Computed properties of Mn4VFeTi2N2 (I4/mmm)

Mn4VFeTi2N2 was derived from Mn2FeGeN (I4/mcm; itself a constructed crystal) by replacing 50% of the Fe by V in an ordered pattern, then replacing Ge by Ti.

PBEsol: plane-wave DFT (GPAW), gave the structure
PET-OMat-S: machine-learned potential, relaxed for itself

Computing times, on virtual CPUs of a shared AMD EPYC server
Method | k-points | One run
PBEsol (GPAW) | 8×8×8 | 11 min on 8 CPUs
r2SCAN (VASP) | 8×8×8 | not given
TASK (VASP) | 8×8×8 | not given
PET-OMat-S | n/a | under 1 s on 1 CPU
PBEsol+DMFT (w2dynamics) | 10×10×10 | not given
One run is the wall time to compute the 10-atom cell from scratch, at fixed geometry with those k-points, plus any analysis of its bands, orbitals and charges, which differs between methods. DMFT's k-points and times are for primitive cells, which can have fewer atoms, and one run covers its bands and all the iterations of its loop.

The formation energy's elemental references include antiferromagnetic fcc Mn. The density of states is a broadened average over interpolated bands, and can be 20% or more from the value at the Fermi level itself. The spins were started parallel, and another order may lie lower.

Tetragonal, I4/mmm (No. 139), with a = 5.316 Å, c = 7.588 Å
N 4e (0, 0, 0.256)
Mn 8f (1/4, 1/4, 1/4)
V 2a (0, 0, 0)
Fe 2b (0, 0, 1/2)
Ti 4c (0, 1/2, 0)

At 0 K, PET-OMat-S finds no imaginary vibration in a supercell of 80 atoms.

Formation energy (eV/atom): PBEsol gives −0.453, PET-OMat-S gives −0.415
Spin moment per atom (μB): PBEsol gives 0.13
Volume per atom (Å³): PBEsol gives 10.72, PET-OMat-S gives 11.04
Bulk modulus (GPa): PET-OMat-S gives 202
Density of states at E_F (states/eV per atom): PBEsol gives 0.99

It has no band gap in PBEsol. In Quantum ESPRESSO, PBEsol gives a formation energy of −0.502 eV/atom. Dynamical mean-field theory (PBEsol+DMFT in w2dynamics; U = 7.2 eV and J = 0.82 eV on Fe d; U = 6.8 eV and J = 0.76 eV on Mn d; U = 4.6 eV and J = 0.57 eV on Ti d; U = 5.8 eV and J = 0.64 eV on V d; a static U of 6 eV on N p) describes the paramagnet at 600 K. Such results depend on U and J, and some true Mott insulators stay metals. The paramagnet is a Fermi liquid. It has a mass enhancement of 1.8 and unscreened d moments of up to 0.8 μB.